Relaxed structures: Pm-3m LaAlO3(110) on F-43m BP(110)

3 cells of LaAlO3(110) on 4 of BP(110), with [1-11] along [1-10]; the film is strained by −2.1% and −2.1% in the plane and +1.2% along its normal. The learned potential PET-MAD placed the film on the substrate, for up to three pairs of terminations. DFT then relaxed up to 6 Å on each side of the interface, with the rest of the substrate held and the rest of the film rigid, and the same atoms of each slab alone.

The strained slab of Pm-3m LaAlO3(110) alone (21 Al, 21 La and 63 O atoms), relaxed in r2SCAN+rVV10:
105
Lattice="6.4021 0 0 0 9.0539 0 0 0 32" pbc="T T F"
O 0.648 0.154 6.844
O 4.916 3.173 6.844
O 2.782 6.19 6.844
O 4.526 0.634 7.721
O 2.393 3.652 7.722
O 0.258 6.67 7.722
La 0.363 2.217 7.808
La 4.631 5.235 7.808
La 2.497 8.253 7.807
Al 3.718 2.325 7.933
Al 1.584 5.343 7.933
Al 5.852 8.361 7.933
O 2.503 1.466 9.121
O 0.368 4.484 9.121
O 4.636 7.502 9.121
O 4.587 2.94 9.383
O 2.453 5.959 9.383
O 0.319 8.977 9.383
Al 1.465 0.733 10.583
La 4.648 0.72 10.614
O 0.409 2.249 10.587
La 2.514 3.738 10.614
Al 5.733 3.751 10.583
O 4.676 5.267 10.586
La 0.38 6.756 10.614
Al 3.599 6.769 10.583
O 2.542 8.284 10.587
O 2.557 1.505 11.907
O 0.423 4.523 11.907
O 4.691 7.54 11.907
O 0.429 0 11.995
O 4.697 3.018 11.995
O 2.563 6.036 11.995
O 4.663 0.73 13.3
La 0.395 2.239 13.3
Al 3.594 2.239 13.3
O 2.529 3.748 13.3
Al 1.46 5.257 13.3
La 4.662 5.257 13.3
O 0.395 6.766 13.3
La 2.529 8.275 13.3
Al 5.728 8.275 13.3
O 4.661 2.993 14.65
O 2.527 6.011 14.65
O 0.393 9.029 14.65
O 2.528 1.484 14.651
O 0.394 4.502 14.651
O 4.662 7.52 14.651
Al 1.46 0.73 16
La 4.662 0.73 16.001
O 0.395 2.239 16
La 2.529 3.748 16.001
Al 5.728 3.748 16
O 4.663 5.257 16
La 0.395 6.766 16.001
Al 3.594 6.766 16
O 2.529 8.275 16
O 2.527 1.484 17.35
O 4.662 2.993 17.352
O 0.393 4.502 17.35
O 2.528 6.011 17.352
O 4.661 7.52 17.35
O 0.394 9.029 17.352
O 4.663 0.73 18.701
La 0.395 2.239 18.701
Al 3.594 2.239 18.701
O 2.529 3.748 18.701
Al 1.46 5.257 18.701
La 4.662 5.257 18.701
O 0.395 6.766 18.701
La 2.529 8.275 18.701
Al 5.728 8.275 18.701
O 0.427 0 20
O 4.695 3.018 20
O 2.561 6.036 20
O 2.554 1.502 20.079
O 0.421 4.52 20.079
O 4.689 7.538 20.079
Al 1.468 0.735 21.406
La 4.65 0.718 21.369
O 0.408 2.249 21.396
La 2.515 3.736 21.369
Al 5.736 3.753 21.406
O 4.676 5.267 21.396
La 0.382 6.754 21.369
Al 3.602 6.771 21.406
O 2.542 8.285 21.396
O 4.592 2.943 22.609
O 2.458 5.961 22.609
O 0.324 8.979 22.609
O 2.507 1.47 22.854
O 0.373 4.487 22.854
O 4.641 7.505 22.854
Al 3.717 2.325 24.059
Al 1.583 5.343 24.059
Al 5.851 8.361 24.059
La 0.358 2.211 24.154
La 4.626 5.229 24.154
La 2.492 8.247 24.154
O 4.525 0.632 24.282
O 2.391 3.65 24.282
O 0.257 6.668 24.282
O 0.659 0.164 25.147
O 4.927 3.182 25.147
O 2.793 6.2 25.147
